Relaxed point defects in ZrNbSrBaO6 (P3)

Each is one defect in a periodic cell, named by the atoms that it adds and removes. Nearby atoms may have rearranged, and its site needn't be the most stable one. Unless it was free, the lattice is the bulk crystal's, which may come from another functional.

One Zr vacancy (Ba9Nb9O54Sr9Zr8), relaxed in r2SCAN:
89
Lattice="-8.7298 -5.0401 0 8.7298 -5.0401 0 0 0 14.2218" pbc="T T T"
Zr 2.91 -5.04 0.072
Sr -0.088 -6.939 0.973
Sr -5.965 -6.534 0.973
Sr -2.677 -1.647 0.973
O 1.428 -8.801 1.228
O -2.635 -6.695 1.186
O -4.481 -4.451 1.186
O 6.908 -4.443 1.228
O -1.614 -3.974 1.186
O 0.393 -1.876 1.228
O 3.464 -6.622 1.281
O 1.263 -4.729 1.281
O 4.003 -3.769 1.281
Zr 2.961 -8.335 2.372
Zr 0.031 -3.437 2.372
Zr 5.738 -3.348 2.372
Sr 0 0 2.852
O -1.252 -7.837 3.504
O -6.161 -5.078 3.504
Sr -2.91 -5.04 3.549
O -1.317 -2.206 3.504
Sr 2.91 -5.04 3.566
O 1.707 -7.25 3.693
O 5.425 -4.977 3.693
O 1.597 -2.893 3.693
O -4.121 -7.241 3.769
O -0.399 -4.989 3.769
O -4.21 -2.891 3.769
Zr -0.01 -6.764 4.696
Zr -5.853 -6.69 4.696
Zr -2.868 -1.667 4.696
Sr 2.891 -8.377 5.862
Sr 0.03 -3.355 5.862
Sr 5.809 -3.389 5.862
O 0.207 -8.412 6.015
O -1.66 -6.126 5.975
O 4.206 -6.07 5.991
O 7.181 -5.695 6.015
O -4.475 -5.58 5.975
O 1.369 -5.648 5.991
O -2.595 -3.415 5.975
O 3.154 -3.402 5.991
O 1.341 -1.014 6.015
Nb -2.91 -5.04 7.075
Nb 2.91 -5.04 7.091
Nb 0 0 7.105
O -1.41 -9.172 8.275
Ba -5.827 -6.714 8.264
O -3.014 -6.722 8.265
Ba -0.002 -6.729 8.264
O 2.819 -6.726 8.267
O -7.238 -4.273 8.275
O -1.402 -4.29 8.265
O 4.416 -4.276 8.267
O -4.314 -4.109 8.265
O 1.496 -4.118 8.267
Ba -2.901 -1.677 8.264
O -0.081 -1.675 8.275
Nb -2.896 -8.404 9.433
Nb -5.83 -3.37 9.433
Nb -0.004 -3.347 9.433
O 1.437 -7.587 10.597
O -1.488 -7.484 10.588
O 4.312 -7.515 10.584
O -5.737 -5.05 10.588
Ba -2.91 -5.04 10.645
O 0.065 -5.017 10.584
O 5.852 -5.042 10.597
O -1.505 -2.587 10.588
O 4.352 -2.588 10.584
O 1.44 -2.491 10.597
Ba 2.91 -5.04 10.662
Ba 0 0 10.83
Nb 0.012 -6.683 11.804
Nb 5.781 -6.728 11.804
Nb 2.936 -1.709 11.804
O -0.096 -8.218 12.866
O -7.069 -5.888 12.866
O -1.565 -1.014 12.866
O -4.306 -6.032 12.953
O 1.493 -5.963 12.97
O -1.353 -5.753 12.953
O 4.417 -5.806 12.97
O 2.82 -3.352 12.97
O -3.071 -3.335 12.953
Ba 2.737 -8.48 13.083
Ba 5.975 -3.47 13.083
Ba 0.017 -3.171 13.083
Zr -2.91 -5.04 14.219
